Relaxed structures from a DFT study of the reaction Cl* + H* → HCl(g) (recombinative desorption) at the two atoms of one dimer (Si-Cl and Si-H) on otherwise H-covered Si(001)-2×1, with one Sb atom in the nearest like top site that isn't bonded to the site

They can include metastable forms and reference structures, such as a clean host or a free molecule. Learned potentials proposed many of the starting structures, and made any amorphous part.

A slab (ClH46SbSi111), relaxed in r2SCAN+rVV10 with the first 64 atoms held:
159
Lattice="15.3748 0 0 0 15.3748 0 0 0 25" pbc="T T F"
H 1.922 0.789 6
H 5.766 0.789 6
H 9.609 0.789 6
H 13.453 0.789 6
H 1.922 3.055 6
H 5.766 3.055 6
H 9.609 3.055 6
H 13.453 3.055 6
H 1.922 4.633 6
H 5.766 4.633 6
H 9.609 4.633 6
H 13.453 4.633 6
H 1.922 6.899 6
H 5.766 6.899 6
H 9.609 6.899 6
H 13.453 6.899 6
H 1.922 8.476 6
H 5.766 8.476 6
H 9.609 8.476 6
H 13.453 8.476 6
H 1.922 10.742 6
H 5.766 10.742 6
H 9.609 10.742 6
H 13.453 10.742 6
H 1.922 12.32 6
H 5.766 12.32 6
H 9.609 12.32 6
H 13.453 12.32 6
H 1.922 14.586 6
H 5.766 14.586 6
H 9.609 14.586 6
H 13.453 14.586 6
Si 1.922 1.922 6.968
Si 5.766 1.922 6.968
Si 9.609 1.922 6.968
Si 13.453 1.922 6.968
Si 1.922 5.766 6.968
Si 5.766 5.766 6.968
Si 9.609 5.766 6.968
Si 13.453 5.766 6.968
Si 1.922 9.609 6.968
Si 5.766 9.609 6.968
Si 9.609 9.609 6.968
Si 13.453 9.609 6.968
Si 1.922 13.453 6.968
Si 5.766 13.453 6.968
Si 9.609 13.453 6.968
Si 13.453 13.453 6.968
Si 0 1.922 8.327
Si 3.844 1.922 8.327
Si 7.687 1.922 8.327
Si 11.531 1.922 8.327
Si 0 5.766 8.327
Si 3.844 5.766 8.327
Si 7.687 5.766 8.327
Si 11.531 5.766 8.327
Si 0 9.609 8.327
Si 3.844 9.609 8.327
Si 7.687 9.609 8.327
Si 11.531 9.609 8.327
Si 0 13.453 8.327
Si 3.844 13.453 8.327
Si 7.687 13.453 8.327
Si 11.531 13.453 8.327
Si 3.877 0 9.685
Si 7.656 0.001 9.686
Si 11.564 0 9.685
Si 15.342 0 9.684
Si 3.875 3.843 9.684
Si 7.653 3.844 9.684
Si 11.565 3.844 9.684
Si 15.341 3.844 9.685
Si 3.876 7.687 9.683
Si 7.656 7.687 9.685
Si 11.566 7.687 9.684
Si 15.343 7.688 9.684
Si 3.873 11.532 9.681
Si 7.653 11.531 9.683
Si 11.565 11.531 9.683
Si 15.342 11.531 9.684
Si 1.922 0 10.959
Si 9.61 0.003 10.962
Si 1.921 3.844 10.959
Si 9.609 3.844 10.956
Si 1.922 7.687 10.959
Si 9.612 7.684 10.959
Si 1.921 11.531 10.959
Si 9.61 11.531 10.954
Si 5.767 0 11.127
Si 13.453 -0.001 11.125
Si 5.763 3.842 11.126
Si 13.452 3.843 11.128
Si 5.765 7.687 11.124
Si 13.454 7.688 11.125
Si 5.761 11.533 11.12
Si 13.453 11.532 11.126
Si 1.921 1.922 12.275
Si 9.611 1.93 12.278
Si 1.922 5.765 12.276
Si 9.615 5.76 12.277
Si 1.922 9.609 12.275
Si 9.615 9.608 12.27
Si 1.921 13.453 12.274
Si 9.609 13.451 12.272
Si 5.763 1.922 12.53
Si 13.451 1.92 12.528
Si 5.757 5.764 12.526
Si 13.455 5.767 12.527
Si 5.756 9.613 12.52
Si 13.456 9.61 12.527
Si 5.763 13.45 12.526
Si 13.452 13.453 12.528
Si 7.795 5.773 13.747
Si 7.789 9.632 13.749
Si 0.108 1.921 13.768
Si 3.733 1.922 13.771
Si 7.801 1.907 13.756
Si 11.419 1.918 13.77
Si 0.11 5.766 13.769
Si 3.732 5.766 13.773
Si 11.424 5.769 13.771
Si 0.111 9.609 13.768
Si 3.733 9.609 13.771
Si 11.425 9.612 13.768
Si 7.795 13.44 13.762
Si 0.109 13.453 13.768
Si 3.733 13.452 13.768
Si 11.42 13.452 13.767
Si 8.399 7.706 14.937
Si 0.717 0 14.988
Si 3.126 -0.001 14.989
Si 0.716 3.843 14.989
Si 3.125 3.843 14.992
Si 10.878 3.844 15.006
Si 0.72 7.688 14.988
Si 3.128 7.688 14.993
Si 10.811 7.693 14.985
Si 0.718 11.531 14.988
Si 3.126 11.532 14.989
Si 8.406 11.531 14.99
Si 10.813 11.531 14.989
Si 8.394 15.36 14.975
Si 10.803 15.37 14.988
Sb 8.25 3.846 15.442
H 0.181 -0.001 16.381
H 3.661 -0.001 16.382
H 7.853 -0.001 16.367
H 0.178 3.844 16.381
H 3.66 3.843 16.385
H 11.517 3.845 16.356
H 0.181 7.688 16.381
H 3.662 7.689 16.386
H 11.303 7.692 16.394
H 0.18 11.53 16.381
H 3.661 11.533 16.382
H 7.861 11.523 16.379
H 11.35 11.53 16.381
H 11.336 15.372 16.382
Cl 7.619 7.697 16.871

A slab (H45SbSi111), relaxed in r2SCAN+rVV10 with the first 64 atoms held:
157
Lattice="15.3748 0 0 0 15.3748 0 0 0 25" pbc="T T F"
H 1.922 0.789 6
H 5.766 0.789 6
H 9.609 0.789 6
H 13.453 0.789 6
H 1.922 3.055 6
H 5.766 3.055 6
H 9.609 3.055 6
H 13.453 3.055 6
H 1.922 4.633 6
H 5.766 4.633 6
H 9.609 4.633 6
H 13.453 4.633 6
H 1.922 6.899 6
H 5.766 6.899 6
H 9.609 6.899 6
H 13.453 6.899 6
H 1.922 8.476 6
H 5.766 8.476 6
H 9.609 8.476 6
H 13.453 8.476 6
H 1.922 10.742 6
H 5.766 10.742 6
H 9.609 10.742 6
H 13.453 10.742 6
H 1.922 12.32 6
H 5.766 12.32 6
H 9.609 12.32 6
H 13.453 12.32 6
H 1.922 14.586 6
H 5.766 14.586 6
H 9.609 14.586 6
H 13.453 14.586 6
Si 1.922 1.922 6.968
Si 5.766 1.922 6.968
Si 9.609 1.922 6.968
Si 13.453 1.922 6.968
Si 1.922 5.766 6.968
Si 5.766 5.766 6.968
Si 9.609 5.766 6.968
Si 13.453 5.766 6.968
Si 1.922 9.609 6.968
Si 5.766 9.609 6.968
Si 9.609 9.609 6.968
Si 13.453 9.609 6.968
Si 1.922 13.453 6.968
Si 5.766 13.453 6.968
Si 9.609 13.453 6.968
Si 13.453 13.453 6.968
Si 0 1.922 8.327
Si 3.844 1.922 8.327
Si 7.687 1.922 8.327
Si 11.531 1.922 8.327
Si 0 5.766 8.327
Si 3.844 5.766 8.327
Si 7.687 5.766 8.327
Si 11.531 5.766 8.327
Si 0 9.609 8.327
Si 3.844 9.609 8.327
Si 7.687 9.609 8.327
Si 11.531 9.609 8.327
Si 0 13.453 8.327
Si 3.844 13.453 8.327
Si 7.687 13.453 8.327
Si 11.531 13.453 8.327
Si 3.879 0 9.686
Si 7.658 0.001 9.686
Si 11.565 0 9.684
Si 15.345 0 9.682
Si 3.873 3.843 9.684
Si 7.646 3.841 9.678
Si 11.567 3.843 9.681
Si 15.337 3.845 9.688
Si 3.877 7.687 9.685
Si 7.666 7.687 9.69
Si 11.569 7.688 9.687
Si 15.342 7.687 9.685
Si 3.871 11.531 9.682
Si 7.646 11.533 9.677
Si 11.566 11.531 9.681
Si 15.337 11.53 9.687
Si 9.603 3.83 10.937
Si 9.602 11.542 10.937
Si 1.923 0 10.959
Si 9.612 0.002 10.962
Si 1.919 3.844 10.96
Si 1.923 7.687 10.96
Si 9.619 7.684 10.973
Si 1.918 11.531 10.959
Si 5.77 0 11.129
Si 13.457 -0.001 11.121
Si 5.763 3.84 11.126
Si 13.448 3.85 11.136
Si 5.773 7.688 11.124
Si 13.457 7.689 11.133
Si 5.76 11.535 11.12
Si 13.448 11.525 11.134
Si 1.922 1.922 12.275
Si 9.615 1.93 12.273
Si 9.642 5.738 12.269
Si 1.92 5.766 12.276
Si 1.92 9.609 12.275
Si 9.64 9.628 12.268
Si 1.922 13.453 12.274
Si 9.613 13.45 12.267
Si 5.766 1.923 12.534
Si 13.455 1.918 12.523
Si 5.756 5.765 12.525
Si 13.443 5.773 12.544
Si 5.756 9.613 12.52
Si 13.443 9.605 12.545
Si 5.766 13.45 12.53
Si 13.456 13.454 12.524
Si 7.799 5.734 13.746
Si 0.109 1.922 13.768
Si 3.734 1.922 13.771
Si 7.809 1.905 13.756
Si 11.425 1.918 13.762
Si 0.108 5.768 13.772
Si 3.731 5.765 13.774
Si 11.412 5.815 13.799
Si 0.109 9.607 13.771
Si 3.732 9.611 13.771
Si 11.414 9.567 13.801
Si 7.787 9.674 13.758
Si 7.803 13.443 13.761
Si 0.11 13.453 13.767
Si 3.734 13.453 13.768
Si 11.426 13.45 13.76
Si 8.75 7.708 14.52
Si 0.718 -0.001 14.987
Si 3.126 -0.001 14.989
Si 0.715 3.844 14.989
Si 3.123 3.842 14.992
Si 10.919 3.85 14.999
Si 0.721 7.688 14.993
Si 3.129 7.689 14.991
Si 0.716 11.531 14.988
Si 3.124 11.533 14.989
Si 10.851 11.525 14.987
Si 8.446 11.552 15.003
Si 8.405 15.36 14.974
Si 10.813 15.37 14.98
Si 10.951 7.691 15.186
Sb 8.291 3.833 15.45
H 0.183 -0.001 16.381
H 3.662 -0.001 16.383
H 0.181 3.841 16.383
H 3.661 3.843 16.385
H 11.543 3.829 16.356
H 0.19 7.688 16.388
H 3.67 7.69 16.382
H 0.183 11.533 16.382
H 3.662 11.532 16.382
H 7.888 11.531 16.387
H 11.371 11.55 16.386
H 7.864 15.373 16.367
H 11.348 15.372 16.374

A slab (H45SbSi111), relaxed in r2SCAN+rVV10 with the first 64 atoms held:
157
Lattice="15.3748 0 0 0 15.3748 0 0 0 25" pbc="T T F"
H 1.922 0.789 6
H 5.766 0.789 6
H 9.609 0.789 6
H 13.453 0.789 6
H 1.922 3.055 6
H 5.766 3.055 6
H 9.609 3.055 6
H 13.453 3.055 6
H 1.922 4.633 6
H 5.766 4.633 6
H 9.609 4.633 6
H 13.453 4.633 6
H 1.922 6.899 6
H 5.766 6.899 6
H 9.609 6.899 6
H 13.453 6.899 6
H 1.922 8.476 6
H 5.766 8.476 6
H 9.609 8.476 6
H 13.453 8.476 6
H 1.922 10.742 6
H 5.766 10.742 6
H 9.609 10.742 6
H 13.453 10.742 6
H 1.922 12.32 6
H 5.766 12.32 6
H 9.609 12.32 6
H 13.453 12.32 6
H 1.922 14.586 6
H 5.766 14.586 6
H 9.609 14.586 6
H 13.453 14.586 6
Si 1.922 1.922 6.968
Si 5.766 1.922 6.968
Si 9.609 1.922 6.968
Si 13.453 1.922 6.968
Si 1.922 5.766 6.968
Si 5.766 5.766 6.968
Si 9.609 5.766 6.968
Si 13.453 5.766 6.968
Si 1.922 9.609 6.968
Si 5.766 9.609 6.968
Si 9.609 9.609 6.968
Si 13.453 9.609 6.968
Si 1.922 13.453 6.968
Si 5.766 13.453 6.968
Si 9.609 13.453 6.968
Si 13.453 13.453 6.968
Si 0 1.922 8.327
Si 3.844 1.922 8.327
Si 7.687 1.922 8.327
Si 11.531 1.922 8.327
Si 0 5.766 8.327
Si 3.844 5.766 8.327
Si 7.687 5.766 8.327
Si 11.531 5.766 8.327
Si 0 9.609 8.327
Si 3.844 9.609 8.327
Si 7.687 9.609 8.327
Si 11.531 9.609 8.327
Si 0 13.453 8.327
Si 3.844 13.453 8.327
Si 7.687 13.453 8.327
Si 11.531 13.453 8.327
Si 3.874 0 9.682
Si 7.655 0.001 9.685
Si 11.562 0 9.685
Si 15.34 0 9.685
Si 3.881 3.845 9.688
Si 7.652 3.843 9.682
Si 11.57 3.841 9.678
Si 15.344 3.843 9.685
Si 3.878 7.687 9.686
Si 7.652 7.687 9.688
Si 11.555 7.687 9.689
Si 15.342 7.688 9.685
Si 3.879 11.53 9.685
Si 7.653 11.531 9.681
Si 11.573 11.533 9.675
Si 15.345 11.531 9.684
Si 9.615 3.832 10.94
Si 9.619 11.542 10.937
Si 1.92 0 10.958
Si 9.609 0.003 10.962
Si 1.924 3.844 10.959
Si 1.922 7.687 10.959
Si 9.602 7.684 10.974
Si 1.924 11.531 10.959
Si 5.762 0 11.122
Si 13.449 -0.001 11.127
Si 5.769 3.85 11.136
Si 13.453 3.84 11.126
Si 5.763 7.688 11.134
Si 13.447 7.688 11.122
Si 5.767 11.525 11.13
Si 13.455 11.535 11.123
Si 1.92 1.922 12.275
Si 9.606 1.929 12.273
Si 9.58 5.74 12.274
Si 1.922 5.766 12.276
Si 1.923 9.609 12.275
Si 9.581 9.628 12.267
Si 1.92 13.453 12.274
Si 9.606 13.45 12.267
Si 5.76 1.92 12.526
Si 13.448 1.921 12.532
Si 5.773 5.771 12.547
Si 13.457 5.767 12.522
Si 5.773 9.607 12.542
Si 13.459 9.61 12.522
Si 5.76 13.451 12.521
Si 13.449 13.452 12.531
Si 0.107 1.921 13.768
Si 3.732 1.922 13.77
Si 7.795 1.902 13.75
Si 11.411 1.917 13.771
Si 11.423 5.721 13.765
Si 0.109 5.765 13.77
Si 3.733 5.768 13.773
Si 7.806 5.833 13.791
Si 0.11 9.61 13.77
Si 3.734 9.607 13.77
Si 7.803 9.577 13.793
Si 11.428 9.661 13.763
Si 7.79 13.438 13.754
Si 0.107 13.453 13.768
Si 3.732 13.452 13.767
Si 11.413 13.452 13.767
Si 10.456 7.694 14.537
Si 0.716 0 14.988
Si 3.124 -0.001 14.987
Si 0.716 3.842 14.989
Si 3.124 3.844 14.991
Si 10.836 3.825 15.023
Si 0.713 7.688 14.99
Si 3.121 7.689 14.993
Si 0.717 11.533 14.988
Si 3.125 11.531 14.988
Si 8.369 11.524 14.985
Si 10.773 11.551 15.003
Si 8.386 15.356 14.967
Si 10.794 15.369 14.986
Si 8.25 7.705 15.176
Sb 8.216 3.843 15.432
H 0.179 -0.001 16.381
H 3.659 -0.001 16.381
H 0.177 3.843 16.381
H 3.657 3.842 16.385
H 11.493 3.847 16.362
H 0.172 7.688 16.381
H 3.651 7.689 16.388
H 0.179 11.531 16.381
H 3.658 11.534 16.382
H 7.843 11.547 16.382
H 11.327 11.53 16.388
H 7.844 15.369 16.359
H 11.328 15.37 16.38
